Relaxed structures: P42/mnm MgF2(100) on P4/nmm NdOBr(001)

6 cells of MgF2(100) on 5 of NdOBr(001), with [010] along [120]; the film is strained by −0.3% and −1.4% in the plane and +1.1% along its normal. The learned potential PET-MAD placed the film on the substrate, for up to three pairs of terminations. DFT then relaxed up to 6 Å on each side of the interface, with the rest of the substrate held and the rest of the film rigid, and the same atoms of each slab alone.

The interface (30 Br, 96 F, 48 Mg, 30 Nd and 30 O atoms), relaxed in r2SCAN+rVV10:
234
Lattice="4.0469 8.0938 0 -8.0938 4.0469 0 0 0 56" pbc="T T F"
Br -6.072 4.049 7.165
Br -2.025 4.049 7.165
Br 2.022 4.049 7.165
Br -2.025 8.096 7.165
Br 2.022 8.096 7.165
Nd -4.046 2.024 8.793
Nd 0.001 2.024 8.793
Nd -4.046 6.071 8.793
Nd 0.001 6.071 8.793
Nd -4.046 10.118 8.793
O -2.019 2.025 10.029
O -8.09 4.048 10.031
O -4.043 4.048 10.031
O 0.004 4.049 10.031
O -6.066 6.071 10.029
O -2.019 6.071 10.029
O 2.028 6.071 10.029
O -4.043 8.095 10.031
O 0.004 8.095 10.031
O -2.019 10.118 10.029
Nd -6.069 4.049 11.271
Nd -2.022 4.049 11.271
Nd 2.025 4.049 11.271
Nd -2.022 8.096 11.271
Nd 2.025 8.096 11.271
Br -4.047 2.023 12.805
Br 0 2.023 12.805
Br -4.047 6.07 12.805
Br 0 6.07 12.805
Br -4.047 10.117 12.805
Br -6.07 4.047 14.917
Br -2.023 4.047 14.917
Br 2.023 4.047 14.917
Br -2.023 8.094 14.917
Br 2.023 8.094 14.917
Nd -4.047 2.023 16.431
Nd 0 2.023 16.431
Nd -4.047 6.07 16.431
Nd 0 6.07 16.431
Nd -4.047 10.117 16.431
O 0 0 17.611
O -2.023 2.023 17.611
O -4.047 4.047 17.611
O 0 4.047 17.611
O -6.07 6.07 17.611
O -2.023 6.07 17.611
O 2.023 6.07 17.611
O -4.047 8.094 17.611
O 0 8.094 17.611
O -2.023 10.117 17.611
Nd -6.07 4.047 18.791
Nd -2.023 4.047 18.791
Nd 2.023 4.047 18.791
Nd -2.023 8.094 18.791
Nd 2.023 8.094 18.791
Br -4.047 2.023 20.306
Br 0 2.023 20.306
Br -4.047 6.07 20.306
Br 0 6.07 20.306
Br -4.047 10.117 20.306
Br -6.07 4.047 22.417
Br -2.023 4.047 22.417
Br 2.023 4.047 22.417
Br -2.023 8.094 22.417
Br 2.023 8.094 22.417
Nd -4.039 2.022 23.942
Nd -4.045 6.069 23.94
Nd 0.002 6.071 23.949
Nd -4.05 10.119 23.934
Nd -0.003 2.027 23.95
O -2.022 2.025 25.132
O -4.042 4.047 25.112
O 0.001 4.047 25.142
O -6.074 6.07 25.122
O -2.015 6.071 25.119
O 2.022 6.069 25.122
O -4.048 8.095 25.097
O 0.006 8.097 25.134
O 4.043 8.091 25.117
O -2.02 10.119 25.108
Nd -6.071 4.043 26.288
Nd -2.027 4.05 26.31
Nd -6.06 8.096 26.302
Nd -2.03 8.1 26.289
Nd 2.03 8.089 26.312
Br -4.019 6.105 27.822
Br -0.031 1.945 27.93
Br -4.058 2.115 27.903
Br 0.026 6.097 27.947
Br -4.045 10.052 27.856
F 1.265 3.509 30.463
F -1.577 4.665 30.565
F 3.184 7.435 30.566
F 0.465 8.655 30.641
F -2.21 10.11 30.562
F -4.342 5.889 30.771
Mg 0.105 4.635 31.474
Mg -2.615 5.925 31.546
Mg 2.128 8.66 31.548
Mg -0.569 9.999 31.507
Mg -3.27 11.359 31.525
Mg -5.296 7.323 31.562
F -0.079 0.863 32.349
F -2.785 2.22 32.321
F -0.771 6.247 32.325
F -3.44 7.628 32.298
F -5.49 3.539 32.359
F 1.913 4.896 32.386
F -0.449 3.495 32.972
F -5.862 6.22 33.047
F 1.58 7.551 33.036
F -1.124 8.904 33.016
F -3.838 10.245 33.009
F -3.137 4.858 33.062
Mg 0.461 1.973 33.877
Mg -2.227 3.314 33.865
Mg -4.935 4.661 33.871
Mg 2.484 6.01 33.887
Mg -0.213 7.359 33.86
Mg -2.903 8.716 33.859
F -1.308 1.798 34.743
F -1.986 7.19 34.737
F -4.67 8.536 34.746
F -4 3.141 34.75
F -6.706 4.497 34.754
F 0.711 5.85 34.758
F 1.054 3.159 35.321
F -1.634 4.498 35.318
F -4.342 5.848 35.324
F 3.082 7.199 35.324
F 0.382 8.548 35.316
F -2.316 9.9 35.313
Mg 0.123 4.656 36.211
Mg -2.575 6.005 36.211
Mg -5.273 7.354 36.211
Mg 2.146 8.703 36.211
Mg -0.552 10.052 36.211
Mg -3.25 11.401 36.211
F -0.149 0.736 37.123
F -2.847 2.085 37.123
F -5.545 3.434 37.123
F 1.874 4.783 37.123
F -0.824 6.132 37.123
F -3.522 7.481 37.123
F -0.488 3.436 37.617
F -3.186 4.785 37.617
F -5.884 6.134 37.617
F 1.535 7.483 37.617
F -1.163 8.832 37.617
F -3.861 10.181 37.617
Mg 0.458 1.959 38.528
Mg -2.24 3.308 38.528
Mg -4.938 4.657 38.528
Mg 2.481 6.006 38.528
Mg -0.217 7.355 38.528
Mg -2.914 8.704 38.528
F -1.294 1.832 39.441
F -3.992 3.181 39.441
F -6.689 4.53 39.441
F 0.73 5.879 39.441
F -1.968 7.228 39.441
F -4.666 8.577 39.441
F 1.069 3.18 39.934
F -1.629 4.528 39.934
F -4.327 5.877 39.934
F 3.092 7.226 39.934
F 0.394 8.575 39.934
F -2.304 9.924 39.934
Mg 0.123 4.656 40.847
Mg -2.575 6.005 40.847
Mg -5.273 7.354 40.847
Mg 2.146 8.703 40.847
Mg -0.552 10.052 40.847
Mg -3.25 11.401 40.847
F -0.149 0.736 41.759
F -2.847 2.085 41.759
F -5.545 3.434 41.759
F 1.874 4.783 41.759
F -0.824 6.132 41.759
F -3.522 7.481 41.759
F -0.488 3.436 42.253
F -3.186 4.785 42.253
F -5.884 6.134 42.253
F 1.535 7.483 42.253
F -1.163 8.832 42.253
F -3.861 10.181 42.253
Mg 0.458 1.959 43.164
Mg -2.24 3.308 43.164
Mg -4.938 4.657 43.164
Mg 2.481 6.006 43.164
Mg -0.217 7.355 43.164
Mg -2.914 8.704 43.164
F -1.303 1.808 44.06
F -4.001 3.158 44.06
F -6.699 4.506 44.06
F 0.72 5.855 44.06
F -1.978 7.204 44.06
F -4.676 8.553 44.06
F 1.055 3.151 44.614
F -1.643 4.5 44.614
F -4.341 5.849 44.614
F 3.078 7.198 44.614
F 0.38 8.547 44.614
F -2.317 9.896 44.614
Mg 0.124 4.661 45.497
Mg -2.574 6.01 45.497
Mg -5.272 7.359 45.497
Mg 2.147 8.708 45.497
Mg -0.55 10.057 45.497
Mg -3.248 11.406 45.497
F -0.12 0.799 46.363
F -2.818 2.147 46.363
F -5.516 3.497 46.363
F 1.903 4.846 46.363
F -0.795 6.194 46.363
F -3.492 7.543 46.363
F -0.433 3.547 47.019
F -3.131 4.896 47.019
F -5.829 6.245 47.019
F 1.591 7.594 47.019
F -1.107 8.943 47.019
F -3.805 10.292 47.019
Mg 0.436 1.912 47.856
Mg -2.262 3.261 47.856
Mg -4.96 4.61 47.856
Mg 2.46 5.959 47.856
Mg -0.238 7.308 47.856
Mg -2.936 8.656 47.856
F -1.188 2.036 48.834
F -3.886 3.385 48.834
F -6.584 4.734 48.834
F 0.836 6.083 48.834
F -1.862 7.432 48.834
F -4.56 8.781 48.834

The strained slab of P42/mnm MgF2(100) alone (96 F and 48 Mg atoms), relaxed in r2SCAN+rVV10:
144
Lattice="4.0469 8.0938 0 -8.0938 4.0469 0 0 0 32" pbc="T T F"
F 1.164 3.364 6.875
F -1.534 4.713 6.875
F -4.232 6.063 6.875
F 3.188 7.411 6.875
F 0.49 8.76 6.875
F -2.208 10.109 6.875
Mg 0.099 4.608 7.829
Mg -2.599 5.957 7.829
Mg -5.297 7.306 7.829
Mg 2.123 8.655 7.829
Mg -0.575 10.003 7.829
Mg -3.273 11.353 7.829
F -0.093 0.85 8.665
F -2.791 2.199 8.665
F -5.489 3.548 8.665
F 1.93 4.897 8.665
F -0.768 6.246 8.665
F -3.466 7.595 8.665
F -0.456 3.498 9.325
F -3.153 4.847 9.325
F -5.851 6.196 9.324
F 1.568 7.545 9.325
F -1.13 8.894 9.325
F -3.828 10.243 9.325
Mg 0.463 1.964 10.181
Mg -2.235 3.313 10.181
Mg -4.932 4.662 10.181
Mg 2.487 6.011 10.181
Mg -0.211 7.36 10.181
Mg -2.909 8.709 10.181
F -1.304 1.801 11.069
F -4.002 3.151 11.069
F -6.7 4.499 11.069
F 0.719 5.849 11.07
F -1.978 7.197 11.07
F -4.676 8.546 11.069
F 1.058 3.154 11.629
F -1.64 4.503 11.629
F -4.338 5.852 11.629
F 3.081 7.201 11.629
F 0.383 8.55 11.63
F -2.315 9.899 11.629
Mg 0.122 4.655 12.523
Mg -2.576 6.004 12.523
Mg -5.274 7.353 12.523
Mg 2.145 8.702 12.523
Mg -0.553 10.051 12.523
Mg -3.251 11.4 12.523
F -0.15 0.735 13.435
F -2.848 2.084 13.435
F -5.546 3.433 13.435
F 1.873 4.782 13.435
F -0.824 6.131 13.435
F -3.522 7.48 13.435
F -0.489 3.435 13.929
F -3.187 4.784 13.929
F -5.885 6.133 13.929
F 1.535 7.482 13.929
F -1.163 8.831 13.929
F -3.861 10.18 13.929
Mg 0.457 1.958 14.84
Mg -2.24 3.307 14.84
Mg -4.939 4.656 14.84
Mg 2.481 6.005 14.84
Mg -0.217 7.354 14.84
Mg -2.915 8.703 14.84
F -1.294 1.831 15.753
F -3.992 3.18 15.753
F -6.69 4.529 15.753
F 0.729 5.878 15.753
F -1.969 7.227 15.753
F -4.667 8.576 15.753
F 1.068 3.178 16.246
F -1.63 4.527 16.246
F -4.328 5.876 16.246
F 3.091 7.225 16.246
F 0.393 8.574 16.246
F -2.304 9.923 16.246
Mg 0.122 4.655 17.158
Mg -2.576 6.004 17.158
Mg -5.274 7.353 17.158
Mg 2.145 8.702 17.158
Mg -0.553 10.051 17.158
Mg -3.251 11.4 17.158
F -0.15 0.735 18.071
F -2.848 2.084 18.071
F -5.546 3.433 18.071
F 1.873 4.782 18.071
F -0.824 6.131 18.071
F -3.522 7.48 18.071
F -0.489 3.435 18.565
F -3.187 4.784 18.565
F -5.885 6.133 18.565
F 1.535 7.482 18.565
F -1.163 8.831 18.565
F -3.861 10.18 18.565
Mg 0.457 1.958 19.476
Mg -2.24 3.307 19.476
Mg -4.939 4.656 19.476
Mg 2.481 6.005 19.476
Mg -0.217 7.354 19.476
Mg -2.915 8.703 19.476
F -1.304 1.807 20.371
F -4.002 3.156 20.371
F -6.7 4.505 20.371
F 0.72 5.854 20.371
F -1.978 7.203 20.371
F -4.676 8.552 20.371
F 1.054 3.15 20.926
F -1.644 4.499 20.926
F -4.342 5.848 20.926
F 3.078 7.197 20.926
F 0.38 8.546 20.926
F -2.318 9.894 20.926
Mg 0.123 4.66 21.809
Mg -2.574 6.009 21.809
Mg -5.272 7.358 21.809
Mg 2.147 8.707 21.809
Mg -0.551 10.056 21.809
Mg -3.249 11.405 21.809
F -0.121 0.797 22.675
F -2.819 2.146 22.675
F -5.516 3.495 22.675
F 1.903 4.844 22.675
F -0.795 6.193 22.675
F -3.493 7.542 22.675
F -0.433 3.546 23.33
F -3.131 4.895 23.33
F -5.829 6.244 23.33
F 1.59 7.593 23.33
F -1.108 8.942 23.33
F -3.806 10.291 23.33
Mg 0.436 1.911 24.167
Mg -2.262 3.26 24.167
Mg -4.96 4.609 24.167
Mg 2.459 5.957 24.167
Mg -0.239 7.306 24.167
Mg -2.937 8.655 24.167
F -1.188 2.035 25.145
F -3.886 3.384 25.145
F -6.584 4.733 25.145
F 0.835 6.082 25.145
F -1.863 7.431 25.145
F -4.561 8.78 25.145
